Relaxed structures: I4/mmm Na2HgO2(001) on P-6m2 GaSe(0001)

8 cells of Na2HgO2(001) on 7 of GaSe(0001), with [100] along [1-100]; the film is strained by −1.8% and −2.8% in the plane and +0.8% along its normal. The learned potential PET-MAD placed the film on the substrate, for up to three pairs of terminations. DFT then relaxed up to 6 Å on each side of the interface, with the rest of the substrate held and the rest of the film rigid, and the same atoms of each slab alone.

The interface (56 Ga, 24 Hg, 48 Na, 48 O and 56 Se atoms), relaxed in r2SCAN+rVV10:
232
Lattice="0 6.5122 0 -13.1593 -3.2561 0 0 0 64" pbc="T T F"
Se -11.28 0.003 7.08
Se -7.521 0.003 7.08
Se -3.761 0.003 7.08
Se -0.001 0.003 7.08
Se -9.4 3.259 7.08
Se -5.641 3.259 7.08
Se -1.881 3.259 7.08
Ga -9.402 -1.083 8.242
Ga -5.642 -1.083 8.242
Ga -11.281 2.173 8.242
Ga -7.522 2.173 8.242
Ga -3.762 2.173 8.242
Ga -0.002 2.173 8.242
Ga -1.882 5.429 8.242
Ga -9.398 -1.086 10.682
Ga -5.639 -1.085 10.682
Ga -11.278 2.171 10.682
Ga -7.519 2.171 10.682
Ga -3.759 2.171 10.682
Ga 0.001 2.171 10.682
Ga -1.879 5.427 10.682
Se -11.279 0 11.843
Se -7.52 0 11.843
Se -3.76 0 11.843
Se 0 0 11.843
Se -9.399 3.256 11.843
Se -5.64 3.256 11.843
Se -1.88 3.256 11.843
Se -11.279 -2.171 15.11
Se -9.399 1.085 15.11
Se -5.64 1.085 15.11
Se -1.88 1.085 15.11
Se -7.52 4.341 15.11
Se -3.76 4.341 15.11
Se 0 4.341 15.11
Ga -11.279 0 16.268
Ga -7.52 0 16.268
Ga -3.76 0 16.268
Ga 0 0 16.268
Ga -9.399 3.256 16.268
Ga -5.64 3.256 16.268
Ga -1.88 3.256 16.268
Ga -11.279 0 18.7
Ga -7.52 0 18.7
Ga -3.76 0 18.7
Ga 0 0 18.7
Ga -9.399 3.256 18.7
Ga -5.64 3.256 18.7
Ga -1.88 3.256 18.7
Se -11.279 -2.171 19.858
Se -9.399 1.085 19.858
Se -5.64 1.085 19.858
Se -1.88 1.085 19.858
Se -7.52 4.341 19.858
Se -3.76 4.341 19.858
Se 0 4.341 19.858
Se -11.279 0 23.125
Se -7.52 0 23.125
Se -3.76 0 23.125
Se 0 0 23.125
Se -9.399 3.256 23.125
Se -5.64 3.256 23.125
Se -1.88 3.256 23.125
Ga -9.399 -1.085 24.283
Ga -5.64 -1.085 24.283
Ga -11.279 2.171 24.283
Ga -7.52 2.171 24.283
Ga -3.76 2.171 24.283
Ga 0 2.171 24.283
Ga -1.88 5.427 24.283
Ga -9.399 -1.085 26.714
Ga -5.64 -1.085 26.714
Ga -11.279 2.171 26.714
Ga -7.52 2.171 26.714
Ga -3.76 2.171 26.714
Ga 0 2.171 26.714
Ga -1.88 5.427 26.714
Se -11.279 0 27.871
Se -7.52 0 27.871
Se -3.76 0 27.871
Se 0 0 27.871
Se -9.399 3.256 27.871
Se -5.64 3.256 27.871
Se -1.88 3.256 27.871
Se -11.279 -2.171 31.138
Se -9.399 1.085 31.138
Se -5.64 1.085 31.138
Se -1.88 1.085 31.138
Se -7.52 4.341 31.138
Se -3.76 4.341 31.138
Se 0 4.341 31.138
Ga -11.28 0.002 32.294
Ga -7.52 0.001 32.294
Ga -3.76 0 32.294
Ga -9.4 3.255 32.295
Ga -5.64 3.256 32.294
Ga -1.88 3.257 32.294
Ga 0 6.511 32.294
Ga -11.279 -0.001 34.728
Ga -7.527 -0.003 34.727
Ga -3.77 -0.007 34.726
Ga -9.395 3.245 34.726
Ga -5.629 3.248 34.726
Ga -1.871 3.253 34.727
Ga -0.005 6.501 34.726
Se -11.28 -2.176 35.866
Se -13.157 1.084 35.895
Se -9.401 1.084 35.897
Se -5.645 1.083 35.885
Se -1.884 1.081 35.872
Se -7.515 4.337 35.87
Se -3.754 4.338 35.883
Na -11.247 -2.089 38.907
Na -11.247 1.168 38.858
Na -7.955 1.168 38.865
Na -4.663 1.168 38.883
Na -1.374 1.168 38.899
Na -7.961 4.423 38.901
Na -4.672 4.424 38.885
Na -1.38 4.424 38.867
O -12.891 -0.458 39.229
O -9.603 -0.458 39.229
O -6.313 -0.459 39.228
O -3.023 -0.462 39.228
O -12.892 2.792 39.228
O -9.602 2.792 39.228
O -6.312 2.794 39.228
O -3.022 2.797 39.228
Hg -12.894 -0.458 41.213
Hg -9.605 -0.458 41.213
Hg -6.315 -0.46 41.212
Hg -3.025 -0.462 41.212
Hg -12.894 2.791 41.212
Hg -9.605 2.791 41.212
Hg -6.315 2.793 41.212
Hg -3.024 2.796 41.212
O -12.897 -0.461 43.193
O -9.607 -0.461 43.193
O -6.317 -0.461 43.192
O -3.027 -0.461 43.192
O -12.897 2.794 43.192
O -9.607 2.794 43.192
O -6.317 2.795 43.192
O -3.027 2.795 43.193
Na -11.252 -2.09 43.583
Na -11.252 1.167 43.586
Na -7.962 1.167 43.585
Na -4.672 1.167 43.583
Na -1.382 1.167 43.584
Na -7.962 4.423 43.584
Na -4.673 4.423 43.583
Na -1.383 4.423 43.585
Na -12.896 -0.461 45.524
Na -9.606 -0.461 45.524
Na -6.317 -0.461 45.524
Na -3.027 -0.461 45.524
Na -12.896 2.795 45.524
Na -9.606 2.795 45.524
Na -6.317 2.795 45.524
Na -3.027 2.795 45.524
O -11.251 -2.089 45.909
O -11.251 1.167 45.909
O -7.961 1.167 45.909
O -4.672 1.167 45.909
O -1.382 1.167 45.909
O -7.961 4.423 45.909
O -4.672 4.423 45.909
O -1.382 4.423 45.909
Hg -11.251 -2.089 47.908
Hg -11.251 1.167 47.908
Hg -7.961 1.167 47.908
Hg -4.671 1.167 47.908
Hg -1.382 1.167 47.908
Hg -7.961 4.424 47.908
Hg -4.671 4.424 47.908
Hg -1.382 4.424 47.908
O -11.251 -2.089 49.907
O -11.251 1.167 49.907
O -7.962 1.167 49.907
O -4.672 1.167 49.907
O -1.382 1.167 49.907
O -7.962 4.423 49.907
O -4.672 4.423 49.907
O -1.382 4.423 49.907
Na -12.896 -0.461 50.292
Na -9.607 -0.461 50.292
Na -6.317 -0.461 50.292
Na -3.027 -0.461 50.292
Na -12.896 2.795 50.292
Na -9.607 2.795 50.292
Na -6.317 2.795 50.292
Na -3.027 2.795 50.292
Na -11.251 -2.089 52.229
Na -11.251 1.167 52.229
Na -7.962 1.167 52.229
Na -4.672 1.167 52.229
Na -1.382 1.167 52.229
Na -7.962 4.423 52.229
Na -4.672 4.423 52.229
Na -1.382 4.423 52.229
O -12.897 -0.46 52.598
O -9.607 -0.461 52.598
O -6.317 -0.461 52.598
O -3.027 -0.461 52.598
O -12.897 2.796 52.598
O -9.607 2.796 52.598
O -6.317 2.796 52.598
O -3.027 2.796 52.598
Hg -12.892 -0.459 54.583
Hg -9.602 -0.459 54.583
Hg -6.312 -0.459 54.583
Hg -3.022 -0.459 54.583
Hg -12.892 2.797 54.583
Hg -9.602 2.797 54.583
Hg -6.312 2.797 54.583
Hg -3.022 2.797 54.583
O -12.886 -0.46 56.577
O -9.596 -0.46 56.577
O -6.306 -0.46 56.577
O -3.016 -0.46 56.577
O -12.886 2.796 56.577
O -9.596 2.796 56.577
O -6.306 2.796 56.577
O -3.016 2.796 56.577
Na -11.243 -2.088 56.913
Na -11.243 1.168 56.913
Na -7.954 1.168 56.913
Na -4.664 1.168 56.913
Na -1.374 1.168 56.913
Na -7.954 4.424 56.913
Na -4.664 4.424 56.913
Na -1.374 4.424 56.913

The strained slab of I4/mmm Na2HgO2(001) alone (24 Hg, 48 Na and 48 O atoms), relaxed in r2SCAN+rVV10:
120
Lattice="0 6.5122 0 -13.1593 -3.2561 0 0 0 32" pbc="T T F"
Na -11.246 -2.086 6.976
Na -11.246 1.17 6.976
Na -7.956 1.17 6.976
Na -4.667 1.17 6.976
Na -1.377 1.17 6.976
Na -7.956 4.426 6.976
Na -4.667 4.426 6.976
Na -1.377 4.426 6.976
O -12.891 -0.458 7.325
O -9.601 -0.458 7.325
O -6.311 -0.458 7.325
O -3.021 -0.458 7.325
O -12.891 2.798 7.325
O -9.601 2.798 7.325
O -6.311 2.798 7.325
O -3.021 2.798 7.325
Hg -12.894 -0.459 9.309
Hg -9.604 -0.459 9.309
Hg -6.314 -0.459 9.309
Hg -3.024 -0.459 9.309
Hg -12.894 2.797 9.309
Hg -9.604 2.797 9.309
Hg -6.314 2.797 9.309
Hg -3.024 2.797 9.309
O -12.898 -0.46 11.287
O -9.608 -0.46 11.287
O -6.318 -0.46 11.287
O -3.028 -0.46 11.287
O -12.898 2.796 11.287
O -9.608 2.796 11.287
O -6.318 2.796 11.287
O -3.028 2.796 11.287
Na -11.253 -2.088 11.679
Na -11.253 1.168 11.679
Na -7.963 1.168 11.679
Na -4.673 1.168 11.679
Na -1.383 1.168 11.679
Na -7.963 4.424 11.679
Na -4.673 4.424 11.679
Na -1.383 4.424 11.679
Na -12.898 -0.46 13.615
Na -9.608 -0.46 13.615
Na -6.318 -0.46 13.615
Na -3.028 -0.46 13.615
Na -12.898 2.796 13.615
Na -9.608 2.796 13.615
Na -6.318 2.796 13.615
Na -3.028 2.796 13.615
O -11.253 -2.088 14.001
O -11.253 1.168 14.001
O -7.963 1.168 14.001
O -4.673 1.168 14.001
O -1.383 1.168 14.001
O -7.963 4.424 14.001
O -4.673 4.424 14.001
O -1.383 4.424 14.001
Hg -11.253 -2.088 16
Hg -11.253 1.168 16
Hg -7.963 1.168 16
Hg -4.673 1.168 16
Hg -1.383 1.168 16
Hg -7.963 4.425 16
Hg -4.673 4.425 16
Hg -1.383 4.425 16
O -11.253 -2.088 17.999
O -11.253 1.168 17.999
O -7.963 1.168 17.999
O -4.673 1.168 17.999
O -1.384 1.168 17.999
O -7.963 4.424 17.999
O -4.673 4.424 17.999
O -1.384 4.424 17.999
Na -12.898 -0.46 18.384
Na -9.608 -0.46 18.384
Na -6.318 -0.46 18.384
Na -3.029 -0.46 18.384
Na -12.898 2.796 18.384
Na -9.608 2.796 18.384
Na -6.318 2.796 18.384
Na -3.029 2.796 18.384
Na -11.253 -2.088 20.321
Na -11.253 1.168 20.321
Na -7.963 1.168 20.321
Na -4.673 1.168 20.321
Na -1.383 1.168 20.321
Na -7.963 4.424 20.321
Na -4.673 4.424 20.321
Na -1.383 4.424 20.321
O -12.898 -0.46 20.69
O -9.609 -0.46 20.69
O -6.319 -0.46 20.69
O -3.029 -0.46 20.69
O -12.898 2.796 20.69
O -9.609 2.796 20.69
O -6.319 2.796 20.69
O -3.029 2.796 20.69
Hg -12.893 -0.458 22.675
Hg -9.603 -0.458 22.675
Hg -6.314 -0.458 22.675
Hg -3.024 -0.458 22.675
Hg -12.893 2.798 22.675
Hg -9.603 2.798 22.675
Hg -6.314 2.798 22.675
Hg -3.024 2.798 22.675
O -12.888 -0.459 24.669
O -9.598 -0.459 24.669
O -6.308 -0.459 24.669
O -3.018 -0.459 24.669
O -12.888 2.797 24.669
O -9.598 2.797 24.669
O -6.308 2.797 24.669
O -3.018 2.797 24.669
Na -11.245 -2.087 25.004
Na -11.245 1.169 25.004
Na -7.955 1.169 25.004
Na -4.665 1.169 25.004
Na -1.376 1.169 25.004
Na -7.955 4.425 25.004
Na -4.665 4.425 25.004
Na -1.376 4.425 25.004

The interface (56 Ga, 24 Hg, 48 Na, 48 O and 56 Se atoms), relaxed in r2SCAN+rVV10:
232
Lattice="0 6.5122 0 -13.1593 -3.2561 0 0 0 64" pbc="T T F"
Se -11.281 -2.167 7.081
Se -9.401 1.089 7.081
Se -5.641 1.089 7.081
Se -1.881 1.089 7.081
Se -7.521 4.345 7.081
Se -3.761 4.345 7.081
Se -0.001 4.345 7.081
Ga -11.282 0.003 8.243
Ga -7.522 0.003 8.243
Ga -3.762 0.003 8.243
Ga -0.002 0.003 8.243
Ga -9.402 3.259 8.243
Ga -5.642 3.259 8.243
Ga -1.882 3.259 8.243
Ga -11.278 0 10.684
Ga -7.519 0 10.684
Ga -3.759 0 10.684
Ga 0.001 0 10.684
Ga -9.399 3.256 10.684
Ga -5.639 3.256 10.684
Ga -1.879 3.256 10.684
Se -11.279 -2.171 11.844
Se -9.399 1.085 11.844
Se -5.64 1.085 11.844
Se -1.88 1.085 11.844
Se -7.52 4.341 11.844
Se -3.76 4.341 11.844
Se 0 4.341 11.844
Se -11.279 0 15.111
Se -7.52 0 15.111
Se -3.76 0 15.111
Se 0 0 15.111
Se -9.399 3.256 15.111
Se -5.64 3.256 15.111
Se -1.88 3.256 15.111
Ga -9.399 -1.085 16.268
Ga -5.64 -1.085 16.268
Ga -11.279 2.171 16.268
Ga -7.52 2.171 16.268
Ga -3.76 2.171 16.268
Ga 0 2.171 16.268
Ga -1.88 5.427 16.268
Ga -9.399 -1.085 18.7
Ga -5.64 -1.085 18.7
Ga -11.279 2.171 18.7
Ga -7.52 2.171 18.7
Ga -3.76 2.171 18.7
Ga 0 2.171 18.7
Ga -1.88 5.427 18.7
Se -11.279 0 19.857
Se -7.52 0 19.857
Se -3.76 0 19.857
Se 0 0 19.857
Se -9.399 3.256 19.857
Se -5.64 3.256 19.857
Se -1.88 3.256 19.857
Se -11.279 -2.171 23.124
Se -9.399 1.085 23.124
Se -5.64 1.085 23.124
Se -1.88 1.085 23.124
Se -7.52 4.341 23.124
Se -3.76 4.341 23.124
Se 0 4.341 23.124
Ga -11.279 0 24.282
Ga -7.52 0 24.282
Ga -3.76 0 24.282
Ga 0 0 24.282
Ga -9.399 3.256 24.282
Ga -5.64 3.256 24.282
Ga -1.88 3.256 24.282
Ga -11.279 0 26.714
Ga -7.52 0 26.714
Ga -3.76 0 26.714
Ga 0 0 26.714
Ga -9.399 3.256 26.714
Ga -5.64 3.256 26.714
Ga -1.88 3.256 26.714
Se -11.279 -2.171 27.872
Se -9.399 1.085 27.872
Se -5.64 1.085 27.872
Se -1.88 1.085 27.872
Se -7.52 4.341 27.872
Se -3.76 4.341 27.872
Se 0 4.341 27.872
Se -11.279 0 31.139
Se -7.52 0 31.139
Se -3.76 0 31.139
Se 0 0 31.139
Se -9.399 3.256 31.139
Se -5.64 3.256 31.139
Se -1.88 3.256 31.139
Ga -9.4 -1.085 32.294
Ga -5.64 -1.086 32.294
Ga -11.279 2.171 32.294
Ga -7.52 2.172 32.293
Ga -3.76 2.172 32.293
Ga 0 2.172 32.294
Ga -1.88 5.426 32.294
Ga -9.41 -1.092 34.726
Ga -5.645 -1.095 34.725
Ga -11.27 2.164 34.725
Ga -7.511 2.168 34.727
Ga -3.759 2.17 34.727
Ga -0.008 2.169 34.727
Ga -1.877 5.417 34.725
Se -11.285 -0.002 35.884
Se -7.525 -0.004 35.87
Se -3.761 -0.004 35.864
Se -13.155 3.252 35.868
Se -9.394 3.254 35.881
Se -5.637 3.256 35.893
Se -1.882 3.256 35.895
Na -10.29 0.067 38.883
Na -7 0.067 38.897
Na -3.713 0.066 38.906
Na -0.427 0.067 38.9
Na -10.298 3.323 38.887
Na -7.006 3.323 38.867
Na -3.714 3.323 38.857
Na -0.422 3.323 38.864
O -11.939 -1.56 39.229
O -8.649 -1.562 39.229
O -11.938 1.693 39.23
O -8.647 1.696 39.228
O -5.358 1.698 39.229
O -2.069 1.698 39.23
O -5.359 4.948 39.228
O -2.069 4.948 39.228
Hg -11.942 -1.564 41.212
Hg -8.65 -1.567 41.212
Hg -11.941 1.689 41.213
Hg -8.65 1.692 41.211
Hg -5.36 1.694 41.212
Hg -2.071 1.694 41.212
Hg -5.361 4.944 41.211
Hg -2.071 4.943 41.211
O -11.943 -1.568 43.192
O -8.653 -1.569 43.192
O -11.943 1.687 43.193
O -8.653 1.687 43.191
O -5.363 1.688 43.192
O -2.074 1.688 43.192
O -5.363 4.942 43.191
O -2.074 4.943 43.191
Na -10.298 0.059 43.581
Na -7.008 0.059 43.581
Na -3.719 0.059 43.582
Na -0.429 0.059 43.582
Na -10.298 3.315 43.581
Na -7.008 3.315 43.584
Na -3.718 3.315 43.585
Na -0.428 3.316 43.584
Na -11.943 -1.57 45.522
Na -8.653 -1.57 45.522
Na -11.943 1.686 45.522
Na -8.653 1.686 45.522
Na -5.363 1.686 45.522
Na -2.073 1.686 45.522
Na -5.363 4.942 45.522
Na -2.073 4.942 45.522
O -10.297 0.058 45.908
O -7.008 0.058 45.908
O -3.718 0.058 45.908
O -0.428 0.058 45.908
O -10.297 3.314 45.908
O -7.008 3.314 45.908
O -3.718 3.314 45.908
O -0.428 3.314 45.908
Hg -10.297 0.058 47.907
Hg -7.008 0.058 47.907
Hg -3.718 0.058 47.907
Hg -0.428 0.058 47.907
Hg -10.297 3.314 47.907
Hg -7.008 3.314 47.907
Hg -3.718 3.314 47.907
Hg -0.428 3.314 47.907
O -10.298 0.058 49.906
O -7.008 0.058 49.906
O -3.718 0.058 49.906
O -0.428 0.058 49.906
O -10.298 3.314 49.906
O -7.008 3.314 49.906
O -3.718 3.314 49.906
O -0.428 3.314 49.906
Na -11.943 -1.57 50.291
Na -8.653 -1.57 50.291
Na -11.943 1.686 50.291
Na -8.653 1.686 50.291
Na -5.363 1.686 50.291
Na -2.073 1.686 50.291
Na -5.363 4.942 50.291
Na -2.073 4.942 50.291
Na -10.298 0.058 52.228
Na -7.008 0.058 52.228
Na -3.718 0.058 52.228
Na -0.428 0.058 52.228
Na -10.298 3.314 52.228
Na -7.008 3.314 52.228
Na -3.718 3.314 52.228
Na -0.428 3.314 52.228
O -11.943 -1.57 52.597
O -8.653 -1.57 52.597
O -11.943 1.686 52.597
O -8.653 1.686 52.597
O -5.363 1.686 52.597
O -2.074 1.686 52.597
O -5.363 4.942 52.597
O -2.074 4.942 52.597
Hg -11.938 -1.568 54.582
Hg -8.648 -1.568 54.582
Hg -11.938 1.688 54.582
Hg -8.648 1.688 54.582
Hg -5.358 1.688 54.582
Hg -2.068 1.688 54.582
Hg -5.358 4.944 54.582
Hg -2.068 4.944 54.582
O -11.932 -1.569 56.576
O -8.642 -1.569 56.576
O -11.932 1.687 56.576
O -8.642 1.687 56.576
O -5.353 1.687 56.576
O -2.063 1.687 56.576
O -5.353 4.943 56.576
O -2.063 4.943 56.576
Na -10.29 0.059 56.911
Na -7 0.059 56.911
Na -3.71 0.059 56.911
Na -0.42 0.059 56.911
Na -10.29 3.315 56.911
Na -7 3.315 56.911
Na -3.71 3.315 56.911
Na -0.42 3.315 56.911
